Relaxed structures: Im-3m Na(110) on P63/mmc Nb2GaC(0001)

8 cells of Na(110) on 12 of Nb2GaC(0001), with [3-31] along [1-210]; the film is strained by +4.1% and −1.4% in the plane and −0.7% along its normal. The learned potential PET-MAD placed the film on the substrate, for up to three pairs of terminations. DFT then relaxed up to 6 Å on each side of the interface, with the rest of the substrate held and the rest of the film rigid, and the same atoms of each slab alone.

The interface (C24Ga24Na32Nb48), relaxed in r2SCAN+rVV10:
128
Lattice="-4.6892 -8.122 0 9.3785 -5.4146 0 0 0 36" pbc="T T F"
Ga 4.692 -11.736 6.501
Ga 0.003 -9.028 6.501
Ga 3.129 -9.028 6.501
Ga 6.256 -9.028 6.501
Ga -1.56 -6.321 6.501
Ga 1.566 -6.321 6.501
Ga 4.692 -6.321 6.501
Ga 7.819 -6.321 6.501
Ga 0.003 -3.614 6.501
Ga 3.129 -3.614 6.501
Ga 6.256 -3.614 6.501
Ga 1.566 -0.906 6.501
Nb 1.561 -9.927 8.602
Nb 4.687 -9.927 8.602
Nb -3.128 -7.22 8.602
Nb -0.002 -7.22 8.602
Nb 3.124 -7.22 8.602
Nb 6.25 -7.22 8.602
Nb -1.565 -4.513 8.602
Nb 1.561 -4.513 8.602
Nb 4.687 -4.513 8.602
Nb 7.813 -4.513 8.602
Nb -0.002 -1.805 8.602
Nb 3.124 -1.805 8.602
C 3.123 -10.83 9.827
C 6.249 -10.83 9.827
C -1.566 -8.122 9.827
C 1.56 -8.122 9.827
C 4.686 -8.122 9.827
C 7.812 -8.122 9.827
C -0.003 -5.415 9.827
C 3.123 -5.415 9.827
C 6.249 -5.415 9.827
C 9.375 -5.415 9.827
C 1.56 -2.708 9.827
C 4.686 -2.708 9.827
Nb 4.687 -11.732 11.052
Nb -0.003 -9.024 11.052
Nb 3.124 -9.024 11.052
Nb 6.25 -9.024 11.052
Nb -1.566 -6.317 11.052
Nb 1.561 -6.317 11.052
Nb 4.687 -6.317 11.052
Nb 7.813 -6.317 11.052
Nb -0.003 -3.61 11.052
Nb 3.124 -3.61 11.052
Nb 6.25 -3.61 11.052
Nb 1.56 -0.902 11.052
Ga 1.563 -9.927 13.214
Ga 4.689 -9.927 13.214
Ga -3.126 -7.22 13.214
Ga 0 -7.22 13.214
Ga 3.126 -7.22 13.214
Ga 6.252 -7.22 13.214
Ga -1.563 -4.512 13.214
Ga 1.563 -4.512 13.214
Ga 4.689 -4.512 13.214
Ga 7.815 -4.512 13.214
Ga 0 -1.805 13.214
Ga 3.126 -1.805 13.214
Nb 4.691 -11.736 15.386
Nb 0 -9.033 15.387
Nb 3.127 -9.033 15.384
Nb 6.26 -9.025 15.384
Nb -1.559 -6.319 15.379
Nb 1.571 -6.322 15.379
Nb 4.702 -6.322 15.387
Nb 7.826 -6.32 15.396
Nb 0.011 -3.607 15.387
Nb 3.134 -3.613 15.39
Nb 6.256 -3.617 15.391
Nb 1.567 -0.906 15.393
C 3.123 -10.828 16.632
C 6.255 -10.819 16.619
C -1.574 -8.124 16.631
C 1.551 -8.128 16.621
C 4.689 -8.123 16.624
C 0.011 -5.411 16.616
C 3.14 -5.425 16.623
C 6.263 -5.424 16.636
C -1.552 -2.705 16.633
C 1.571 -2.711 16.636
C 4.69 -2.714 16.635
C 0.002 -0.002 16.642
Nb 3.126 -12.628 17.808
Nb 1.55 -9.924 17.81
Nb 4.688 -9.918 17.796
Nb -3.137 -7.192 17.796
Nb -0.022 -7.208 17.779
Nb 3.106 -7.234 17.784
Nb 6.253 -7.234 17.806
Nb -1.547 -4.507 17.786
Nb 1.585 -4.525 17.789
Nb 4.701 -4.53 17.802
Nb 0.012 -1.807 17.82
Nb 3.125 -1.805 17.813
Na 3.148 -10.742 20.669
Na 6.549 -10.112 20.677
Na -2.781 -8.449 20.686
Na 0.894 -7.702 20.692
Na 4.342 -6.849 20.672
Na 7.749 -6.283 20.668
Na 0.633 -3.884 20.695
Na 4.303 -3.167 20.688
Na 4.803 -12.286 23.639
Na -1.057 -6.202 23.605
Na 2.452 -5.487 23.614
Na 5.973 -4.814 23.645
Na 5.33 -8.551 23.71
Na -0.541 -2.454 23.749
Na 1.83 -9.25 23.75
Na 2.991 -1.795 23.763
Na 3.314 -10.746 26.625
Na -3.133 -8.377 26.625
Na 0.383 -7.7 26.625
Na 3.901 -7.024 26.625
Na 7.417 -6.347 26.625
Na -2.547 -4.655 26.625
Na 0.97 -3.978 26.625
Na 4.487 -3.301 26.625
Na 4.78 -12.265 29.56
Na 1.849 -9.219 29.56
Na 5.366 -8.543 29.56
Na -1.082 -6.174 29.56
Na 2.435 -5.497 29.56
Na 5.952 -4.82 29.56
Na -0.495 -2.451 29.56
Na 3.021 -1.774 29.56

The strained slab of Im-3m Na(110) alone (Na32), relaxed in r2SCAN+rVV10:
32
Lattice="-4.6892 -8.122 0 9.3785 -5.4146 0 0 0 22.4" pbc="T T F"
Na 3.299 -10.741 6.823
Na -3.146 -8.372 6.823
Na 0.368 -7.691 6.831
Na 3.88 -7.019 6.823
Na 7.398 -6.34 6.823
Na -2.563 -4.648 6.828
Na 0.955 -3.971 6.826
Na 4.464 -3.287 6.828
Na 4.778 -12.25 9.705
Na 1.846 -9.211 9.707
Na 5.36 -8.524 9.709
Na -1.088 -6.159 9.712
Na 2.428 -5.487 9.709
Na 5.943 -4.802 9.703
Na -0.504 -2.435 9.703
Na 3.01 -1.756 9.711
Na 3.302 -10.727 12.642
Na -3.146 -8.358 12.642
Na 0.371 -7.681 12.642
Na 3.888 -7.005 12.642
Na 7.405 -6.328 12.642
Na -2.559 -4.636 12.642
Na 0.958 -3.959 12.642
Na 4.474 -3.282 12.642
Na 4.768 -12.246 15.577
Na 1.837 -9.2 15.577
Na 5.354 -8.524 15.577
Na -1.094 -6.155 15.577
Na 2.423 -5.478 15.577
Na 5.94 -4.801 15.577
Na -0.508 -2.432 15.577
Na 3.009 -1.755 15.577

The interface (C24Ga24Na32Nb48), relaxed in r2SCAN+rVV10:
128
Lattice="-4.6892 -8.122 0 9.3785 -5.4146 0 0 0 35.84" pbc="T T F"
Nb 4.692 -11.732 6.622
Nb -3.123 -9.025 6.622
Nb 0.003 -9.025 6.622
Nb 3.129 -9.025 6.622
Nb 6.255 -9.025 6.622
Nb -1.56 -6.318 6.622
Nb 1.566 -6.318 6.622
Nb 4.692 -6.318 6.622
Nb 7.818 -6.318 6.622
Nb 0.003 -3.61 6.622
Nb 3.129 -3.61 6.622
Nb 6.255 -3.61 6.622
C 3.129 -10.831 7.785
C -1.56 -8.123 7.785
C 1.566 -8.123 7.785
C 4.692 -8.123 7.785
C -3.123 -5.416 7.785
C 0.003 -5.416 7.785
C 3.129 -5.416 7.785
C 6.255 -5.416 7.785
C -1.56 -2.708 7.785
C 1.566 -2.708 7.785
C 4.692 -2.709 7.785
C 0.003 -0.001 7.785
Nb 3.13 -12.634 8.996
Nb -1.559 -9.927 8.996
Nb 1.567 -9.927 8.996
Nb 4.693 -9.927 8.996
Nb -3.122 -7.219 8.996
Nb 0.004 -7.219 8.996
Nb 3.13 -7.219 8.996
Nb 6.256 -7.219 8.996
Nb -1.559 -4.512 8.996
Nb 1.567 -4.512 8.996
Nb 4.693 -4.512 8.996
Nb 0.004 -1.805 8.996
Ga 4.689 -11.732 11.158
Ga 0 -9.024 11.158
Ga 3.126 -9.024 11.158
Ga 6.252 -9.024 11.158
Ga -1.563 -6.317 11.158
Ga 1.563 -6.317 11.158
Ga 4.689 -6.317 11.158
Ga 7.815 -6.317 11.158
Ga 0 -3.61 11.158
Ga 3.126 -3.61 11.158
Ga 6.252 -3.61 11.158
Ga 1.563 -0.902 11.158
Nb 1.587 -9.943 13.284
Nb 4.698 -9.924 13.322
Nb -3.146 -7.228 13.293
Nb 0.01 -7.218 13.26
Nb 3.156 -7.234 13.31
Nb -1.56 -4.48 13.319
Nb 1.57 -4.504 13.311
Nb 4.699 -4.537 13.311
Nb 7.808 -4.53 13.325
Nb 3.111 -1.823 13.291
Nb 6.264 -7.222 13.367
Nb -0.008 -1.819 13.361
C 3.142 -10.835 14.54
C 6.254 -10.82 14.528
C -1.579 -8.133 14.471
C 1.592 -8.148 14.494
C 0.007 -5.394 14.499
C 3.131 -5.425 14.529
C 4.685 -2.73 14.485
C 4.7 -8.123 14.58
C 6.237 -5.42 14.591
C -1.547 -2.702 14.632
C 1.562 -2.705 14.568
C -0.013 -0.022 14.55
Nb -0.006 -9.035 15.629
Nb -1.536 -6.341 15.645
Nb 1.54 -11.708 15.717
Nb 4.711 -11.749 15.739
Nb 1.546 -6.348 15.676
Nb 3.124 -3.617 15.737
Nb -3.102 -9.005 15.774
Nb 3.137 -9.038 15.778
Nb 6.259 -9.047 15.792
Nb 4.652 -6.312 15.799
Nb 7.822 -6.283 15.804
Nb 0.027 -3.667 15.808
Ga -0.075 -7.377 17.817
Ga -1.47 -9.952 17.937
Ga 1.327 -9.774 17.909
Ga 3.014 -11.779 18.007
Ga 2.655 -7.31 17.983
Ga -2.74 -7.036 17.965
Ga 1.733 -4.745 17.989
Ga -1.402 -4.649 17.979
Ga -0.083 -0.377 18.044
Ga 5.089 -10.234 18.094
Ga 4.718 -4.345 18.056
Ga 5.222 -7.666 18.154
Na 0.874 -2.611 19.86
Na 6.784 -5.67 19.993
Na 3.182 -9.312 20.295
Na 3.501 -5.709 20.429
Na -0.181 -10.3 20.54
Na 6.665 -9.055 20.502
Na 0.04 -6.168 20.468
Na 5.232 -12.347 20.57
Na -2.006 -8.627 23.291
Na 8.554 -6.711 23.286
Na 1.524 -8.002 23.412
Na 5.037 -7.342 23.373
Na 2.071 -4.198 23.35
Na 5.7 -3.737 23.389
Na -1.433 -4.964 23.536
Na 4.408 -10.941 23.569
Na -0.539 -10.197 26.328
Na 2.978 -9.521 26.328
Na 6.495 -8.844 26.328
Na -3.47 -7.152 26.328
Na 0.047 -6.475 26.328
Na 3.564 -5.798 26.328
Na 7.081 -5.121 26.328
Na 0.633 -2.752 26.328
Na 4.444 -11.04 29.264
Na -2.004 -8.671 29.264
Na 1.513 -7.994 29.264
Na 5.03 -7.317 29.264
Na 8.546 -6.64 29.264
Na -1.418 -4.948 29.264
Na 2.099 -4.271 29.264
Na 5.616 -3.594 29.264
